Relaxed structures: amorphous SiO2/HfO2 with an oxide layer of 75% Al and 25% Mg

Each slab has the added oxide between SiO2 below and HfO2 above. Learned potentials melted, quenched and relaxed it. DFT then relaxed only its middle, for up to 12 steps.

A slab (Al6Hf24Mg2O107Si24), relaxed in r2SCAN:
163
Lattice="10.5 0 0 0 10.5 0 0 0 28" pbc="T T F"
O 1.267 0.123 5.042
O 0.49 7.967 5.146
O 6.557 0.323 5.236
O 2.345 2.781 5.214
O 9.202 10.196 5.283
O 3.813 0.568 5.354
O 9.549 5.747 5.535
O 5.148 8.707 5.643
Si 0.176 9.542 5.614
Si 2.338 1.19 5.671
O 1.743 5.409 5.699
O 7.135 4.186 5.86
O 4.388 4.452 5.927
Si 0.481 6.482 5.932
Si 5.132 10.328 5.899
O 7.004 6.656 5.955
Si 2.765 4.144 6.069
Si 8.097 5.47 6.236
Si 7.849 10.387 6.167
Si 6.256 7.944 6.574
Si 5.749 4.013 6.75
O 7.51 8.94 6.838
O 0.181 9.492 7.228
O 1.971 1.234 7.255
O 5.652 2.505 7.304
O 7.8 0.941 7.429
O 5.297 0.058 7.525
O 0.517 6.892 7.506
O 2.685 3.723 7.639
O 8.501 5.274 7.811
O 5.387 7.601 7.905
Si 6.307 1.23 8.076
O 5.978 4.854 8.141
Si 0.326 8.301 8.296
Si 2.272 2.344 8.385
Si 7.307 5.195 8.935
O 0.921 2.583 9.205
O 9.475 8.066 9.17
O 1.681 8.446 9.237
O 3.462 1.833 9.412
Si 5.776 7.698 9.453
O 6.559 1.588 9.625
O 6.856 8.862 9.788
O 7.855 4.013 9.884
O 6.753 6.422 9.86
O 4.353 8.001 10.158
Si 8.415 8.686 10.21
Mg 10.009 3.045 10.343
Si 2.747 8.169 10.436
O 8.898 10.2 10.409
O 5.253 3.388 10.587
Si 6.858 2.948 10.711
Si 4.073 2.301 10.839
O 2.431 6.708 11.14
O 8.297 2.122 11.233
O 8.508 7.839 11.614
O 2.535 9.274 11.586
Si 8.456 0.591 11.667
O 2.921 3.013 11.732
O 4.679 1.136 11.799
O 0.291 3.616 11.986
O 6.848 3.76 12.273
O 0.129 6.414 12.295
Si 1.703 6.382 12.514
O 7.214 10.491 12.511
O 9.788 0.54 12.595
Si 1.675 3.399 12.667
Si 9.216 7.005 12.783
Al 5.557 0.3 12.985
O 2.258 4.993 13.184
O 8.353 5.767 13.332
Al 2.704 9.254 13.279
Si 7.322 4.525 13.56
O 2.135 7.477 13.712
O 4.344 9.682 13.829
O 1.694 2.545 14.037
O 9.65 8.07 13.977
Mg 3.958 5.19 14.224
O 6.004 5.374 14.245
Hf 9.88 10.109 14.235
O 1.338 9.792 14.314
O 5.952 0.923 14.672
O 7.725 3.481 14.709
O 4.448 7.042 15.243
O 8.767 0.87 15.336
Al 7.303 1.909 15.253
Al 2.696 2.347 15.412
O 3.849 3.732 15.499
Si 5.965 6.447 15.508
Hf 0.982 7.939 15.491
Al 4.691 10.391 15.499
O 3.373 0.864 15.842
O 7.268 7.297 15.812
O 10.055 9.165 16.271
O 0.134 6.539 16.583
O 5.047 9.263 16.846
O 2.238 8.663 16.864
O 7.135 1.926 17.013
O 2.068 2.818 17.042
O 5.46 5.736 16.957
O 2.687 5.908 17.243
Hf 8.839 7.59 17.249
Hf 3.974 7.583 17.3
Hf 8.89 0.623 17.407
O 7.787 9.394 17.393
Hf 3.632 4.173 17.47
O 8.269 5.564 17.469
O 9.717 2.538 17.604
Al 9.081 4.105 18.038
O 0.086 0.398 18.427
O 5.262 3.906 18.632
Hf 1.139 6.149 18.639
Hf 1.068 2.378 18.695
Hf 6.611 5.739 18.706
O 10.494 7.824 18.74
Hf 1.435 9.439 18.719
Hf 6.269 9.365 18.699
Hf 6.293 2.153 18.821
O 0.089 4.462 18.826
O 5.292 7.517 18.809
O 5.231 0.547 18.879
O 7.779 7.485 19.092
O 2.406 0.646 19.2
O 7.832 0.684 19.209
O 7.763 3.944 19.221
O 2.545 4.014 19.199
O 2.62 7.662 19.17
O 1.381 2.342 20.829
O 6.627 2.348 20.834
O 1.373 5.846 20.833
O 6.625 5.842 20.819
O 1.374 9.337 20.835
O 6.628 9.338 20.828
O 3.905 2.34 21.028
O 9.154 2.345 21.023
O 3.899 5.842 21.021
O 9.152 5.845 21.032
O 3.902 9.34 21.022
O 9.153 9.346 21.035
Hf 2.79 0.591 21.314
Hf 8.041 0.595 21.318
Hf 2.789 4.091 21.312
Hf 8.038 4.095 21.313
Hf 2.784 7.592 21.316
Hf 8.04 7.594 21.313
Hf 0.125 2.344 22.411
Hf 5.373 2.342 22.417
Hf 0.123 5.843 22.42
Hf 5.375 5.841 22.404
Hf 0.125 9.343 22.422
Hf 5.373 9.339 22.41
O 1.418 0.593 22.785
O 4.227 0.59 22.841
O 6.667 0.591 22.786
O 9.478 0.6 22.846
O 1.418 4.095 22.785
O 4.227 4.093 22.838
O 6.668 4.098 22.785
O 9.476 4.092 22.842
O 1.417 7.594 22.794
O 4.226 7.591 22.837
O 6.666 7.588 22.781
O 9.475 7.594 22.847

A slab (Al6Hf24Mg2O107Si24), relaxed in r2SCAN:
163
Lattice="10.5 0 0 0 10.5 0 0 0 29" pbc="T T F"
O 7.506 3.908 5.412
O 5.923 6.235 5.602
O 10.264 2.8 5.689
Si 8.931 3.667 6.198
O 4.933 3.802 6.245
Si 6.281 4.722 6.173
O 3.517 6.931 6.231
O 5.306 8.948 6.244
O 1.143 0.468 6.32
O 2.437 2.69 6.326
O 4.754 1.205 6.537
O 9.44 5.187 6.508
Si 5.055 7.336 6.467
Si 0.943 2.064 6.605
O 1.452 8.335 6.726
Si 3.985 2.627 6.874
O 1.377 5.684 7.051
Si 2.263 7.018 7.234
Si 4.836 10.209 7.202
Si 1.723 9.815 7.304
O 8.547 2.899 7.581
O 3.308 9.922 7.63
O 6.855 5.044 7.663
Si 10.419 5.594 7.729
O 5.298 7.05 8.055
O 0.447 2.175 8.175
O 3.798 2.827 8.479
O 10.167 6.987 8.506
O 5.816 10.239 8.508
Si 6.586 6.3 8.647
O 7.691 7.498 8.712
O 1.031 9.946 8.726
Si 9.658 3 8.76
O 2.628 7.058 8.814
O 10.247 4.505 8.912
Si 9.065 7.499 9.566
Si 5.629 0.442 10.026
Si 3.369 2.339 9.979
O 6.411 5.625 10.123
O 9.555 8.924 10.077
O 4.007 0.86 10.211
O 9.531 2.324 10.2
Si 0.576 9.471 10.188
O 6.405 1.767 10.42
O 1.801 2.388 10.356
Si 2.774 7.308 10.394
O 8.786 6.527 10.844
O 1.592 8.353 10.811
O 4.201 7.893 10.888
Si 0.399 1.867 11.006
O 3.982 3.466 11.049
O 2.663 5.838 11.03
O 0.523 0.26 11.132
O 5.997 9.715 11.066
Si 7.346 6.049 11.396
Mg 5.984 3.158 11.682
Si 5.4 8.434 11.836
Si 3.292 4.695 11.982
O 6.559 7.283 12.125
O 7.58 4.615 12.206
O 0.147 2.437 12.463
O 2.019 4.216 12.841
O 4.561 5.147 12.845
O 9.905 8.581 13.117
O 4.846 8.879 13.31
O 9.873 5.039 13.511
O 5.573 2.956 13.623
Si 8.402 4.387 13.718
O 1.358 0.019 13.909
O 2.215 8.305 13.861
Si 0.722 8.991 13.949
Si 0.937 4.699 13.974
Al 3.413 9.776 14.072
O 3.873 0.948 14.169
Hf 0.132 1.609 14.239
O 8.964 0.296 14.295
O 8.574 2.885 14.313
Al 8.813 9.029 14.499
O 7.287 5.172 14.615
Hf 5.355 4.805 14.739
O 1.535 5.966 14.691
Si 4.928 1.975 14.752
O 0.814 3.446 15.002
O 4.429 6.575 14.98
Al 2.72 7.106 15.169
Al 5.476 8.097 15.161
O 7.226 8.588 15.163
O 10.469 8.786 15.419
O 6.184 1.317 15.505
O 3.923 8.968 15.555
O 4.324 3.195 15.745
Hf 8.121 1.382 15.782
O 10.208 1.712 16.186
O 2.185 7.362 16.877
O 5.786 4.86 16.956
O 5.614 7.607 16.998
O 8.603 10.304 17.005
O 8.928 4.751 17.198
Hf 0.167 3.5 17.264
O 1.979 4.393 17.285
O 9.011 7.735 17.354
O 2.006 9.912 17.368
O 5.491 10.036 17.38
Hf 0.424 8.652 17.453
O 8.277 2.375 17.617
Al 4.292 3.435 17.589
Hf 7.247 8.805 17.59
Hf 3.726 8.866 17.621
Al 7.254 3.853 17.72
O 5.899 2.71 18.11
O 3.567 1.929 18.23
Hf 2.088 5.89 18.596
Hf 5.541 6.193 18.626
Hf 9.191 0.864 18.744
O 0.345 2.044 18.654
Hf 9.073 6.179 18.685
Mg 2.013 0.884 18.783
Hf 5.286 0.922 18.762
O 0.475 7.171 18.791
O 3.779 7.23 18.859
O 3.957 4.685 18.969
O 7.201 7.354 19.017
O 0.206 4.752 19.115
O 0.018 9.888 19.073
O 7.273 4.837 19.175
O 7.303 10.257 19.181
O 3.773 10.056 19.262
O 2.016 0.696 20.817
O 5.516 0.7 20.817
O 9.017 0.695 20.818
O 2.015 5.944 20.801
O 5.512 5.948 20.8
O 9.018 5.944 20.804
O 2.016 3.414 21.002
O 5.517 3.419 21.004
O 9.02 3.414 21
O 2.015 8.669 21.008
O 5.517 8.673 21.012
O 9.015 8.669 21.008
Hf 0.268 4.531 21.283
Hf 3.766 4.53 21.282
Hf 7.269 4.531 21.281
Hf 0.266 9.783 21.3
Hf 3.766 9.783 21.299
Hf 7.267 9.784 21.301
Hf 2.016 1.946 22.399
Hf 5.518 1.948 22.399
Hf 9.018 1.949 22.399
Hf 2.015 7.19 22.39
Hf 5.515 7.191 22.39
Hf 9.015 7.192 22.392
O 0.269 0.649 22.776
O 3.767 0.649 22.775
O 7.267 0.651 22.776
O 0.266 3.093 22.818
O 3.765 3.092 22.815
O 7.269 3.094 22.814
O 0.269 5.895 22.76
O 3.764 5.894 22.758
O 7.264 5.896 22.754
O 0.264 8.336 22.821
O 3.764 8.335 22.82
O 7.266 8.337 22.823

A slab (Al6Hf24Mg2O107Si24), relaxed in r2SCAN:
163
Lattice="10.5 0 0 0 10.5 0 0 0 28" pbc="T T F"
O 0.204 5.249 5.093
O 2.096 7.242 5.226
O 9.776 2.42 5.348
O 10 7.893 5.449
O 7.37 8.236 5.432
O 7.091 1.838 5.494
O 4.869 7.239 5.562
O 8.949 10.359 5.557
Si 0.604 6.722 5.714
Si 10.411 3.842 5.93
Si 8.625 1.405 5.98
Si 8.78 8.806 6.03
O 4.255 3.054 6.098
Si 3.409 7.758 6.071
O 3.461 9.398 6.096
Si 6.324 7.329 6.284
Si 5.748 2.313 6.381
O 1.421 3.504 6.513
O 7.015 5.874 6.473
O 9.135 4.276 6.843
O 5.224 0.851 6.902
Si 2.862 2.906 7.02
Si 3.783 0.12 7.127
O 2.651 1.291 7.089
O 6.499 3.457 7.253
Si 7.624 4.631 7.297
O 0.657 6.54 7.331
O 3.221 7.095 7.549
O 8.755 1.414 7.623
O 6.136 8.044 7.748
O 8.639 8.682 7.679
Si 1.826 6.92 8.373
O 3.176 3.6 8.478
Si 7.291 8.768 8.638
O 3.758 9.966 8.588
O 7.843 4.937 8.861
O 7.026 10.352 8.886
Si 8.087 1.054 9.055
O 1.581 8.253 9.222
O 2.026 5.722 9.42
O 7.426 2.403 9.657
Si 2.604 4.298 9.834
O 7.368 7.879 9.943
Si 4.009 0.047 10.1
Si 7.835 3.894 10.13
O 9.113 0.485 10.174
O 4.846 1.415 10.273
O 9.95 7.211 10.407
O 2.5 0.474 10.565
O 1.341 3.592 10.598
O 3.846 4.255 10.833
Al 0.939 7.992 10.787
O 9.226 3.731 10.95
Si 8.54 7.525 10.978
O 4.569 9.295 11.03
O 6.554 4.292 11.16
Al 4.807 2.864 11.261
O 0.481 9.704 11.548
Si 0.146 3.28 11.616
Si 9.45 10.422 11.645
O 0.287 1.611 11.728
Si 1.531 0.508 11.81
O 7.977 6.304 11.845
O 8.619 8.945 11.82
O 5.369 6.784 11.864
O 1.795 7.079 11.936
Si 6.535 5.668 12.137
Si 5.074 8.397 12.286
O 4.675 2.607 12.897
O 8.836 0.415 13.055
O 0.28 3.896 13.117
O 6.267 9.056 13.122
O 2.202 0.477 13.208
Hf 2.905 6.549 13.388
O 4 8.219 13.495
Al 7.95 9.253 13.552
O 6.525 5.268 13.693
O 8.653 7.746 14.25
O 3.563 4.877 14.426
Al 4.326 3.2 14.469
O 8.559 3.706 14.497
Si 10.187 3.583 14.655
O 10.446 1.969 14.857
Si 7.064 4.216 14.87
O 1.857 6.804 14.919
O 10.458 9.811 14.929
Al 9.233 0.608 15.037
O 7.694 10.109 15.075
Hf 1.855 0.846 15.166
O 5.963 3.135 15.168
Mg 4.934 9.535 15.233
O 3.055 2.33 15.295
Al 9.847 8.264 15.474
Mg 7.259 7.085 15.582
O 3.028 9.771 15.673
O 0.354 4.448 15.85
O 7.186 5.226 16.149
Hf 2.601 5.42 16.278
O 5.842 8.177 16.47
O 5.661 0.37 16.678
O 8.488 8.071 16.747
O 8.896 0.807 16.826
O 0.422 7.801 16.814
O 1.183 0.42 17.045
O 4.366 4.651 17.037
Hf 7.434 9.831 17.158
O 3.209 7.147 17.347
Hf 2.057 8.998 17.28
O 8.652 3.346 17.848
O 1.975 4.405 17.881
Hf 7.126 4.498 18.07
O 3.29 1.982 18.326
Hf 10.363 4.34 18.293
Hf 4.922 7.795 18.281
Hf 4.761 0.733 18.386
Hf 10.199 0.656 18.378
O 8.654 5.831 18.438
O 3.637 9.493 18.426
Hf 9.676 7.651 18.482
Hf 3.754 3.802 18.657
O 8.784 9.605 18.706
O 5.851 2.765 18.823
O 0.47 2.494 18.936
O 5.919 6.095 18.884
O 0.787 9.372 18.923
O 6.121 9.488 18.867
O 0.596 6.179 18.963
O 4.743 0.785 20.538
O 9.994 0.786 20.537
O 4.743 4.285 20.539
O 9.994 4.284 20.534
O 4.744 7.784 20.536
O 9.993 7.79 20.536
O 2.022 0.789 20.731
O 7.272 0.782 20.736
O 2.022 4.288 20.733
O 7.27 4.281 20.733
O 2.021 7.79 20.728
O 7.271 7.786 20.735
Hf 0.908 2.538 21.019
Hf 6.156 2.532 21.023
Hf 0.907 6.039 21.017
Hf 6.157 6.034 21.021
Hf 0.904 9.539 21.017
Hf 6.157 9.534 21.022
Hf 3.491 0.786 22.123
Hf 8.745 0.784 22.125
Hf 3.493 4.287 22.124
Hf 8.744 4.283 22.12
Hf 3.491 7.787 22.12
Hf 8.744 7.787 22.122
O 2.346 2.538 22.548
O 4.788 2.534 22.496
O 7.597 2.535 22.55
O 10.039 2.538 22.493
O 2.347 6.039 22.543
O 4.79 6.038 22.496
O 7.599 6.033 22.545
O 10.04 6.039 22.49
O 2.34 9.539 22.547
O 4.782 9.534 22.49
O 10.035 9.539 22.492
O 7.592 9.535 22.555

A slab (Al6Hf24Mg2O107Si24), relaxed in r2SCAN:
163
Lattice="10.5 0 0 0 10.5 0 0 0 28" pbc="T T F"
O 7.592 0.254 5.124
O 5.003 0.852 5.115
O 8.409 8.034 5.129
O 2.281 0.068 5.401
O 10.147 10.115 5.35
O 7.334 5.437 5.502
O 4.732 4.597 5.564
O 6.743 2.852 5.67
Si 8.635 9.6 5.652
Si 6.46 1.243 5.785
O 2.041 4.934 5.838
Si 3.574 0.929 5.913
O 3.147 2.494 5.868
O 9.927 5.965 5.935
Si 8.407 6.592 5.96
Si 6.264 4.363 6.12
Si 3.355 4.049 6.253
Si 0.918 10.482 6.299
Si 0.693 5.272 6.706
O 0.814 1.424 7.021
O 8.428 9.501 7.261
O 3.861 0.274 7.389
O 6.341 0.931 7.377
O 0.218 3.897 7.37
O 7.872 6.981 7.452
O 0.94 9.397 7.503
O 5.873 8.886 7.568
O 6.105 4.55 7.751
O 3.555 4.084 7.878
O 1.153 6.205 7.933
Si 7.405 8.448 7.957
Si 5.293 10.36 8.029
Si 0.314 2.493 8.111
O 9.287 2.164 8.505
Si 4.897 4.13 8.792
Si 0.628 9.446 9.086
Si 1.627 6.794 9.344
O 9.787 10.287 9.386
O 1.148 2.596 9.529
O 5.282 2.714 9.508
O 3.177 7.397 9.501
O 7.522 8.512 9.544
O 0.49 7.923 9.641
O 5.064 10.44 9.607
Si 9.031 1.168 9.764
O 1.891 10.125 9.832
O 7.439 1.125 10.048
O 4.641 5.198 9.968
O 1.956 5.674 10.513
Si 6.445 2.325 10.583
Si 3.546 6.203 10.624
O 9.753 1.746 11.097
Si 0.767 2.346 11.112
O 7.196 3.576 11.11
Si 7.547 8.653 11.127
Si 5.078 10.344 11.189
Si 2.104 10.212 11.442
O 6.168 9.302 11.683
O 8.829 9.411 11.695
O 1.772 1.266 11.795
O 5.576 1.355 11.808
O 7.555 7.187 11.817
O 3.666 10.006 11.827
O 0.745 3.602 12.12
O 4.082 6.563 12.087
O 1.202 9.095 12.139
Al 10.113 8.87 12.684
Mg 7.764 4.195 12.78
Si 7.996 7.209 13.402
O 9.669 7.152 13.351
Al 5.755 1.562 13.706
Si 0.451 3.644 13.739
O 6.644 3.03 13.798
O 7.205 5.863 13.82
Hf 5.141 6.452 13.805
O 9.301 3.508 13.926
O 7.63 8.515 14.207
O 10.001 9.72 14.243
O 0.883 5.08 14.319
O 1.256 2.482 14.495
O 2.09 10.267 14.493
O 6.997 0.648 14.604
O 4.31 1.489 14.719
O 4.69 4.943 14.836
Al 0.026 6.454 14.8
Al 2.525 1.391 14.946
O 4.837 7.919 14.972
Al 8.306 9.957 15.08
Si 0.87 9.544 15.159
Hf 7.966 2.534 15.281
O 0.892 7.901 15.39
O 9.143 1.002 15.795
O 9.488 6.19 16.226
O 6.404 2.922 16.574
O 2.442 1.349 16.728
O 6.442 6.441 16.702
O 8.561 9.148 16.691
O 0.614 9.985 16.732
Hf 5.198 4.732 16.767
Hf 4.777 1.325 16.863
O 9.014 3.33 16.871
O 4.02 9.861 16.897
O 3.83 6.372 17.034
Hf 4.967 8.036 16.986
O 3.97 3.2 17.113
Hf 10.342 1.595 17.37
Al 10.061 4.775 17.409
Hf 10.282 7.945 17.367
O 0.788 3.448 17.639
O 6.399 0.507 17.673
O 0.747 6.088 17.82
Hf 2.464 10.103 18.314
Hf 7.711 9.839 18.428
Hf 2.515 2.846 18.457
Mg 7.611 3.2 18.497
Hf 7.401 6.364 18.493
Hf 2.523 6.566 18.54
O 6.434 8.248 18.478
O 1.333 8.388 18.52
O 6.283 4.739 18.607
O 1.188 1.129 18.844
O 8.943 1.137 18.759
O 8.954 4.952 18.828
O 3.866 1.202 18.873
O 9.013 8.038 18.916
O 3.771 8.232 18.87
O 3.28 4.716 18.998
O 2.547 2.966 20.559
O 7.796 2.969 20.57
O 2.544 6.47 20.563
O 7.791 6.471 20.576
O 2.542 9.961 20.559
O 7.79 9.964 20.572
O 5.076 2.965 20.76
O 10.323 2.967 20.764
O 5.074 6.465 20.757
O 10.32 6.466 20.764
O 5.071 9.962 20.765
O 10.319 9.962 20.768
Hf 3.962 1.213 21.042
Hf 3.96 4.714 21.042
Hf 3.957 8.213 21.045
Hf 9.21 1.214 21.054
Hf 9.208 4.715 21.057
Hf 9.204 8.215 21.058
Hf 1.3 2.963 22.147
Hf 1.295 6.463 22.15
Hf 1.299 9.961 22.149
Hf 6.545 2.963 22.154
Hf 6.54 6.464 22.157
Hf 6.544 9.962 22.157
O 2.593 1.211 22.513
O 7.84 1.216 22.525
O 2.594 4.71 22.516
O 7.84 4.711 22.531
O 2.594 8.216 22.523
O 7.84 8.219 22.537
O 0.153 1.214 22.576
O 5.398 1.215 22.576
O 0.152 4.717 22.578
O 5.397 4.717 22.573
O 0.151 8.211 22.581
O 5.397 8.211 22.576

A slab (Al6Hf24Mg2O107Si24), relaxed in r2SCAN:
163
Lattice="10.5 0 0 0 10.5 0 0 0 29" pbc="T T F"
O 1.678 7.81 5.437
O 2.26 10.498 5.67
O 1.025 2.388 5.879
O 1.518 5.007 5.935
O 9.948 6.637 5.902
O 4.038 8.484 6.089
O 7.526 5.428 6.208
Si 1.042 6.544 6.218
Si 2.509 8.99 6.195
Si 2.102 1.363 6.545
O 3.497 2.172 6.535
O 5.747 3.474 6.609
O 9.637 4.157 6.628
O 5.216 6.1 6.57
O 5.687 0.768 6.695
Si 0.705 3.779 6.654
Si 9.001 5.64 6.756
Si 4.978 2.168 7.149
Si 6.244 4.941 7.055
Si 4.938 7.596 7.097
O 6.199 8.6 7.37
O 2.074 9.091 7.748
O 1.365 6.654 7.817
Si 6.011 10.142 7.836
O 1.629 1.094 8.093
O 8.922 6.267 8.248
O 0.963 3.523 8.257
O 7.383 0.137 8.504
O 4.189 7.248 8.466
O 9.574 1.588 8.553
O 6.573 4.87 8.662
Si 1.471 7.997 8.743
O 4.911 2.234 8.792
Si 0.591 2.062 8.897
O 4.709 10.22 8.862
O 10.448 8.305 9.17
Si 8.236 1.189 9.372
Si 9.341 7.193 9.476
O 7.563 2.594 9.712
Si 4.652 0.999 9.883
Si 6.83 3.993 9.992
Si 3.86 7.308 10.041
O 2.323 7.869 10.089
O 8.144 8.075 10.168
O 3.756 5.701 10.271
O 10.04 6.16 10.517
O 8.729 0.256 10.629
O 0.567 2.016 10.573
O 5.958 0.915 10.936
O 3.403 0.972 10.866
O 5.493 3.757 10.855
O 7.803 4.842 10.948
O 4.82 8.043 11.037
Si 8.481 9.275 11.219
Si 4.335 4.75 11.382
Si 9.237 5.209 11.533
O 3.081 3.846 11.839
O 10.106 3.961 11.97
Si 0.085 2.427 12.097
O 9.698 8.74 12.14
O 7.253 9.494 12.289
Si 6.233 0.243 12.37
Al 3.349 0.375 12.511
O 4.947 5.585 12.624
O 8.979 6.162 12.817
Mg 5.129 8.052 12.893
O 9.439 1.693 13.006
O 4.9 10.105 12.995
O 1.363 2.419 13.119
Si 9.876 7.469 13.12
O 2.184 9.835 13.095
Si 2.753 3.208 13.264
O 3.833 1.954 13.49
O 0.882 7.197 13.458
O 6.733 1.345 13.555
Al 2.033 8.414 14.016
O 3.539 7.467 14.206
O 6.35 7.17 14.254
Al 8.39 1.485 14.365
O 2.962 4.292 14.438
Al 5.309 2.111 14.483
Hf 4.409 5.705 14.498
O 8.995 7.88 14.516
O 5.765 3.777 14.839
Si 7.647 7.049 15.139
O 1.064 8.978 15.441
O 8.754 0.216 15.56
O 8.124 5.528 15.599
O 5.053 1.193 15.901
O 7.994 2.543 15.863
Al 7.095 4.112 15.914
Hf 9.825 9.027 16.085
O 5.219 5.946 16.314
O 7.82 7.731 16.638
Hf 8.182 1.077 17.497
O 10.284 7.544 17.573
Hf 4.85 0.634 17.704
O 6.973 4.69 17.677
O 3.122 10.002 17.739
O 6.749 10.083 17.683
O 2.871 4.8 17.849
O 9.991 10.31 17.775
O 10.176 4.935 17.887
Hf 8.555 6.125 17.853
O 3.033 7.266 17.866
Hf 4.588 5.957 18.076
Hf 1.315 6.21 18.247
Mg 1.671 0.862 18.302
O 6.379 1.975 18.299
O 3.531 1.937 18.479
O 8.776 2.548 18.834
O 1.027 2.581 19.02
O 5.213 7.559 19.134
Hf 2.812 3.492 19.341
Hf 6.929 3.542 19.335
O 8.339 7.598 19.262
Hf 3.141 8.768 19.259
Hf 6.734 8.909 19.322
Hf 10.124 8.913 19.33
Al 10.13 3.702 19.361
O 4.947 4.555 19.637
O 1.295 7.632 19.637
O 4.918 10.068 19.739
O 8.488 4.878 19.787
O 1.398 10.105 19.775
O 8.402 10.136 19.813
O 1.267 4.931 19.857
O 3.146 3.685 21.43
O 6.648 3.686 21.432
O 10.149 3.687 21.434
O 3.148 8.936 21.419
O 6.645 8.938 21.42
O 10.148 8.941 21.418
O 3.147 0.962 21.614
O 6.647 0.962 21.618
O 10.147 0.967 21.616
O 3.148 6.209 21.625
O 6.649 6.21 21.623
O 10.148 6.213 21.614
Hf 1.397 5.095 21.914
Hf 4.898 5.096 21.916
Hf 8.398 5.095 21.916
Hf 1.397 10.347 21.901
Hf 4.896 10.346 21.9
Hf 8.397 10.349 21.901
Hf 3.147 2.428 23.01
Hf 6.647 2.428 23.012
Hf 10.148 2.429 23.014
Hf 3.148 7.684 23.006
Hf 6.649 7.685 23.006
Hf 10.148 7.683 23.001
O 1.397 1.279 23.432
O 4.896 1.279 23.43
O 8.397 1.279 23.434
O 1.399 3.721 23.386
O 4.896 3.721 23.385
O 8.396 3.721 23.388
O 1.393 6.534 23.436
O 4.898 6.534 23.439
O 8.401 6.535 23.436
O 1.396 8.974 23.372
O 4.896 8.975 23.373
O 8.394 8.974 23.369

A slab (Al6Hf24Mg2O107Si24), relaxed in r2SCAN:
163
Lattice="10.5 0 0 0 10.5 0 0 0 28" pbc="T T F"
O 0.426 2.668 5.093
O 3.056 2.138 5.215
O 5.72 2.302 5.158
O 8.345 2.953 5.245
O 6.562 4.777 5.723
Si 6.883 3.196 5.853
Si 4.426 1.811 6.006
Si 1.737 2.535 6.048
Si 9.728 3.36 5.953
O 4.343 6.039 6.048
O 10.031 4.957 6.078
O 3.531 8.483 6.126
O 1.696 6.511 6.226
O 4.562 0.267 6.382
Si 3.181 6.99 6.628
O 1.871 3.975 6.817
Si 5.746 5.693 6.772
Si 0.891 5.282 6.918
O 1.403 1.349 7.125
Si 4.098 9.515 7.249
O 6.633 6.939 7.26
O 4.299 2.592 7.429
O 6.863 2.815 7.448
O 9.836 2.84 7.508
O 9.449 0.381 7.982
Si 0.095 1.511 8.08
O 5.412 4.876 8.134
O 5.341 8.984 8.138
Si 5.512 3.273 8.248
O 3.284 7.019 8.262
O 7.892 8.933 8.31
O 2.936 9.624 8.4
O 0.522 5.616 8.457
Si 6.588 8.017 8.464
Si 8.503 10.18 9.106
Si 2.635 8.211 9.201
O 1.031 7.974 9.382
O 9.018 6.741 9.53
O 0.743 1.744 9.562
Si 0.122 6.639 9.62
O 7.255 0.474 9.824
O 5.467 2.987 9.826
O 6.54 7.214 9.859
O 9.508 9.873 10.347
O 7.446 4.686 10.399
Si 7.761 6.3 10.453
O 3.361 8.096 10.642
Si 6.395 3.601 11.013
Si 0.899 2.12 11.122
O 0.38 6.057 11.098
O 1.325 3.667 11.301
Si 6.766 0.668 11.392
O 6.959 2.264 11.717
Si 9.494 0.071 11.815
O 9.974 1.654 11.777
O 5.381 10.478 11.778
O 2.005 1.314 12.033
Si 1.311 5.125 12.006
O 8.047 6.717 11.971
Si 3.674 7.271 12.001
O 2.733 5.928 12.086
O 5.568 4.364 12.17
O 7.95 0.02 12.343
O 5.239 6.977 12.279
O 10.435 9.766 12.787
Al 4.607 9.709 13.178
O 3.4 8.268 13.291
Hf 6.921 7.316 13.428
O 0.644 4.849 13.487
Si 2.328 1.23 13.624
Si 5.407 4.629 13.741
O 3.644 0.425 13.935
O 0.306 7.411 14.102
O 5.961 9.03 14.056
O 2.364 2.736 14.336
O 3.926 4.937 14.272
O 8.351 8.407 14.384
O 5.567 3.176 14.527
O 6.425 5.675 14.494
O 1.095 0.696 14.619
Si 0.4 5.948 14.725
Hf 10.275 9.207 14.652
O 8.817 2.579 14.862
Mg 3.378 6.8 14.87
Al 7.332 9.756 15.079
O 6.443 0.869 15.237
Hf 0.201 2.606 15.189
Al 7.112 2.535 15.276
Al 3.813 3.313 15.285
O 9.594 5.381 15.494
O 1.763 6.034 15.583
O 8.955 10.307 15.776
O 3.784 1.795 16.483
O 4.42 6.986 16.537
O 0.904 9.211 16.523
O 7.025 3.722 16.672
O 0.751 3.779 16.686
O 6.694 9.151 16.657
O 4.029 4.301 16.791
O 3.853 9.697 16.846
O 0.206 1.35 16.898
Hf 2.174 0.329 17.029
Hf 5.522 0.434 17.067
Al 9.119 5.525 17.186
Hf 5.751 5.58 17.174
O 7.641 6.497 17.307
Mg 1.743 5.541 17.423
Al 9.127 0.466 17.453
O 7.466 1.082 17.462
O 10.364 6.576 17.806
Hf 3.997 8.178 18.236
Hf 0.613 8.285 18.331
Hf 7.237 8.273 18.325
Hf 3.816 3.053 18.375
O 2.31 7.166 18.402
O 2.183 1.77 18.495
O 5.447 1.859 18.544
Hf 7.396 2.806 18.468
Hf 0.42 2.854 18.45
O 9.162 9.421 18.54
O 9.093 4.309 18.556
O 5.637 7.037 18.691
O 9.252 1.755 18.831
O 5.664 4.391 18.842
O 5.647 9.629 18.83
O 2.123 9.723 18.783
O 2.117 4.306 18.892
O 0.401 3.246 20.486
O 3.903 3.246 20.482
O 7.411 3.244 20.486
O 0.401 8.497 20.475
O 3.902 8.498 20.476
O 7.406 8.493 20.478
O 0.401 0.524 20.669
O 3.905 0.524 20.672
O 7.404 0.521 20.667
O 0.399 5.771 20.677
O 3.901 5.77 20.679
O 7.404 5.77 20.678
Hf 2.149 4.657 20.968
Hf 5.652 4.658 20.969
Hf 9.151 4.653 20.972
Hf 2.151 9.91 20.956
Hf 5.653 9.907 20.959
Hf 9.152 9.904 20.955
Hf 0.401 1.989 22.065
Hf 3.904 1.993 22.064
Hf 7.405 1.986 22.065
Hf 0.4 7.245 22.061
Hf 3.899 7.246 22.062
Hf 7.402 7.243 22.064
O 2.153 3.284 22.439
O 5.651 3.284 22.439
O 9.152 3.281 22.447
O 2.148 8.537 22.428
O 5.648 8.538 22.434
O 9.152 8.536 22.434
O 2.152 0.842 22.484
O 5.656 0.842 22.488
O 9.15 0.837 22.485
O 2.149 6.096 22.492
O 5.651 6.098 22.491
O 9.149 6.094 22.495
